Relaxed crystal structures

U2As3Se (P4mm), relaxed in r2SCAN:
{"group": "P4mm", "cell": {"a": 3.977, "c": 8.527}, "sites": [["U", "1a", 0, 0, 0], ["U", "1b", 0.5, 0.5, 0.4482], ["As", "1a", 0, 0, 0.3597], ["As", "2c", 0.5, 0, 0.7246], ["Se", "1b", 0.5, 0.5, 0.0935]]}

UAs (R-3m), relaxed in r2SCAN:
{"group": "R-3m", "cell": {"a": 4.079, "c": 10.694}, "sites": [["U", "3a", 0, 0, 0], ["As", "3b", 0, 0, 0.5]]}

U4SeS (P-6m2), relaxed in r2SCAN:
{"group": "P-6m2", "cell": {"a": 3.646, "c": 10.593}, "sites": [["U", "2h", "1/3", "2/3", 0.1784], ["U", "2i", "2/3", "1/3", 0.3078], ["S", "1a", 0, 0, 0], ["Se", "1b", 0, 0, 0.5]]}
